Relaxed structures: P63/mmc LaSeF(10-10) on Pc Ag2ZnSiS4(010)

3 cells of LaSeF(10-10) on 2 of Ag2ZnSiS4(010), with [0001] along [101]; the film is strained by +1.5% and −4.1% in the plane and +0.6% along its normal. The learned potential PET-MAD placed the film on the substrate, for up to three pairs of terminations. DFT then relaxed up to 6 Å on each side of the interface, with the rest of the substrate held and the rest of the film rigid, and the same atoms of each slab alone.

The interface (24 Ag, 30 F, 30 La, 48 S, 30 Se, 12 Si and 12 Zn atoms), relaxed in r2SCAN+rVV10:
186
Lattice="-0.0649 7.8577 0 -12.8041 0 0 0 0 51.84" pbc="T T F"
S -9.111 6.219 6.649
S -2.709 6.219 6.649
S -8.763 1.838 6.973
S -2.361 1.838 6.973
Ag -6.874 5.83 7.529
Ag -0.472 5.83 7.529
S -11.722 0.064 7.576
S -5.319 0.064 7.576
Zn -6.648 1.883 7.714
Zn -0.246 1.883 7.714
Si -9.566 0.031 7.789
Si -3.163 0.031 7.789
Ag -9.454 4.118 8.002
Ag -3.052 4.118 8.002
S -12.057 3.829 8.347
S -5.655 3.829 8.347
S -9.016 7.838 9.875
Ag -6.467 7.834 9.93
S -2.614 7.838 9.875
Ag -0.065 7.834 9.93
Si -12.796 3.986 10.352
Si -6.394 3.986 10.352
S -8.525 4.074 10.422
S -2.123 4.074 10.422
Zn -9.613 5.993 11.127
Zn -3.211 5.993 11.127
Ag -9.718 1.981 11.186
Ag -3.316 1.981 11.186
S -11.953 5.757 11.177
S -5.551 5.757 11.177
S -12.208 2.172 11.322
S -5.806 2.172 11.322
S -9.026 6.128 13.399
S -2.624 6.128 13.399
Ag -6.543 5.905 13.533
Ag -0.141 5.905 13.533
S -8.75 1.79 13.556
S -2.348 1.79 13.556
Zn -6.426 2.027 13.572
Zn -0.024 2.027 13.572
S -11.713 0.139 14.324
S -5.311 0.139 14.324
Si -9.587 0.037 14.423
Si -3.185 0.037 14.423
Ag -9.635 3.929 14.627
Ag -3.233 3.929 14.627
S -12.156 3.872 14.799
S -5.754 3.872 14.799
S -8.988 7.801 16.45
S -2.586 7.801 16.45
Ag -6.402 0 16.622
Ag 0 0 16.622
Si -12.821 3.966 16.826
Si -6.419 3.966 16.826
S -8.544 4.068 16.925
S -2.143 4.068 16.925
Ag -9.712 1.976 17.716
Ag -3.31 1.976 17.716
S -11.983 5.719 17.693
S -5.581 5.719 17.693
Zn -9.659 5.955 17.677
Zn -3.257 5.955 17.677
S -12.194 2.199 17.85
S -5.792 2.199 17.85
S -9.005 6.125 19.918
S -2.604 6.15 19.922
S -8.724 1.859 20.046
S -2.354 1.92 20.071
Zn -6.382 2.044 20.112
Zn -12.814 2.06 20.118
Ag -6.509 5.854 20.095
Ag -0.106 5.916 20.08
S -5.277 0.133 20.836
Si -9.547 0.082 20.87
Si -3.136 0.112 20.873
S -11.682 0.164 20.854
Ag -9.673 3.951 21.216
S -12.216 3.892 21.422
S -5.71 3.85 21.403
Ag -3.139 4.021 21.44
S -2.386 0.018 22.855
S -8.83 7.852 22.854
Ag -6.19 0.191 23.236
Ag -12.598 0.165 23.279
Si -6.442 3.819 23.434
Si -12.755 4.002 23.514
S -8.577 3.837 23.562
Ag -3.436 2.099 23.789
S -2.106 4.246 23.83
Zn -9.472 5.882 23.801
Zn -3.546 6.085 23.791
Ag -10.134 1.785 23.859
S -11.726 5.764 24.187
S -5.781 5.694 24.256
S -5.769 2.227 24.63
S -12.346 2.316 24.688
F -3.74 7.252 25.443
F -9.004 6.805 25.636
F -0.494 7.325 25.932
La -11.159 7.022 27.003
La -6.887 6.98 27.006
La -2.381 7.085 27.218
Se -8.888 1.162 28.039
Se -8.905 5.009 28.149
Se -4.67 5.06 28.1
Se -4.614 1.144 28.152
Se -0.34 5.002 28.178
Se -0.302 1.212 28.365
La -6.744 3.09 29.393
F -11.041 7.009 29.398
F -6.82 7.041 29.377
La -11.007 3.109 29.453
La -2.497 3.119 29.466
F -2.508 6.998 29.556
F -8.872 3.058 30.634
F -4.628 3.121 30.638
La -8.924 7.036 30.604
La -4.684 7.029 30.625
F -0.351 3.177 30.701
La -0.351 7.017 30.676
Se -6.784 5.062 31.845
Se -10.995 1.141 31.869
Se -6.737 1.14 31.852
Se -2.476 1.155 31.878
Se -11.001 5.066 31.876
Se -2.519 5.059 31.897
La -8.886 3.104 33.094
La -4.618 3.104 33.094
La -0.35 3.104 33.094
F -8.918 7.032 33.094
F -4.651 7.032 33.094
F -0.382 7.032 33.094
F -11.02 3.104 34.316
F -6.752 3.104 34.316
F -2.484 3.104 34.316
La -11.053 7.032 34.316
La -6.785 7.032 34.316
La -2.516 7.032 34.316
Se -8.87 1.139 35.538
Se -4.602 1.139 35.538
Se -0.334 1.139 35.538
Se -8.902 5.068 35.538
Se -4.634 5.068 35.538
Se -0.366 5.068 35.538
La -11.02 3.104 36.759
La -6.752 3.104 36.759
La -2.484 3.104 36.759
F -11.053 7.032 36.759
F -6.785 7.032 36.759
F -2.517 7.032 36.759
F -8.886 3.104 37.981
F -4.618 3.104 37.981
F -0.35 3.104 37.981
La -8.918 7.032 37.981
La -4.651 7.032 37.981
La -0.382 7.032 37.981
Se -11.007 1.138 39.203
Se -6.738 1.138 39.203
Se -2.47 1.138 39.203
Se -11.039 5.066 39.202
Se -6.771 5.066 39.202
Se -2.502 5.066 39.202
La -8.884 3.105 40.449
La -4.616 3.105 40.449
La -0.348 3.105 40.449
F -8.916 7.031 40.388
F -4.648 7.031 40.388
F -0.38 7.031 40.388
La -11.053 7.031 41.623
La -6.785 7.031 41.623
La -2.517 7.031 41.623
F -11.019 3.101 41.667
F -6.751 3.101 41.667
F -2.483 3.101 41.667
Se -8.877 1.09 42.865
Se -4.608 1.09 42.865
Se -0.34 1.09 42.865
Se -8.895 5.117 42.867
Se -4.627 5.117 42.867
Se -0.359 5.117 42.867
La -11.021 3.103 44.03
La -6.753 3.103 44.03
La -2.485 3.103 44.03
F -8.887 3.1 45.238
F -4.619 3.1 45.238
F -0.351 3.1 45.238

The strained slab of P63/mmc LaSeF(10-10) alone (30 F, 30 La and 30 Se atoms), relaxed in r2SCAN+rVV10:
90
Lattice="-0.0649 7.8577 0 -12.8041 0 0 0 0 33.6" pbc="T T F"
F -8.918 7.058 7.081
F -4.648 7.058 7.089
F -0.39 7.058 7.079
La -11.04 7.059 8.308
La -6.77 7.059 8.308
La -2.511 7.058 8.306
Se -8.852 1.219 9.448
Se -0.315 1.219 9.447
Se -8.898 5.04 9.448
Se -0.36 5.04 9.448
Se -4.585 1.221 9.451
Se -4.63 5.039 9.451
La -11.007 3.13 10.727
La -6.74 3.13 10.73
La -2.47 3.129 10.73
F -11.04 7.058 10.668
F -6.773 7.058 10.664
F -2.504 7.059 10.664
La -8.907 7.059 11.893
La -4.638 7.059 11.893
La -0.369 7.059 11.893
F -8.873 3.129 11.951
F -4.605 3.129 11.952
F -0.338 3.129 11.951
Se -10.992 1.162 13.135
Se -6.724 1.161 13.133
Se -2.456 1.161 13.133
Se -11.025 5.096 13.134
Se -6.756 5.097 13.133
Se -2.488 5.097 13.133
La -8.874 3.13 14.363
La -4.606 3.13 14.363
La -0.338 3.13 14.363
F -8.906 7.058 14.363
F -4.638 7.058 14.363
F -0.37 7.058 14.363
F -11.008 3.13 15.584
F -6.74 3.13 15.584
F -2.471 3.13 15.584
La -11.04 7.058 15.584
La -6.772 7.058 15.584
La -2.504 7.058 15.584
Se -8.857 1.165 16.806
Se -4.589 1.165 16.806
Se -0.321 1.165 16.806
Se -8.89 5.094 16.806
Se -4.622 5.094 16.806
Se -0.354 5.094 16.806
La -11.008 3.13 18.028
La -6.74 3.13 18.028
La -2.471 3.13 18.028
F -11.04 7.058 18.028
F -6.772 7.058 18.028
F -2.504 7.058 18.028
F -8.873 3.13 19.25
F -4.606 3.13 19.25
F -0.338 3.13 19.25
La -8.906 7.058 19.25
La -4.638 7.058 19.25
La -0.37 7.058 19.25
Se -10.994 1.164 20.472
Se -6.726 1.164 20.472
Se -2.458 1.164 20.472
Se -11.026 5.092 20.471
Se -6.758 5.092 20.471
Se -2.49 5.092 20.471
La -8.872 3.131 21.717
La -4.604 3.131 21.717
La -0.336 3.131 21.717
F -8.904 7.057 21.656
F -4.636 7.057 21.656
F -0.368 7.057 21.656
F -11.007 3.127 22.936
F -6.739 3.127 22.936
F -2.471 3.127 22.936
La -11.041 7.057 22.891
La -6.773 7.057 22.891
La -2.505 7.057 22.891
Se -8.864 1.116 24.133
Se -4.596 1.116 24.133
Se -0.328 1.116 24.133
Se -8.883 5.142 24.135
Se -4.615 5.142 24.135
Se -0.346 5.142 24.135
La -11.008 3.129 25.299
La -6.74 3.129 25.299
La -2.472 3.129 25.299
F -8.874 3.126 26.507
F -4.606 3.126 26.507
F -0.338 3.126 26.507
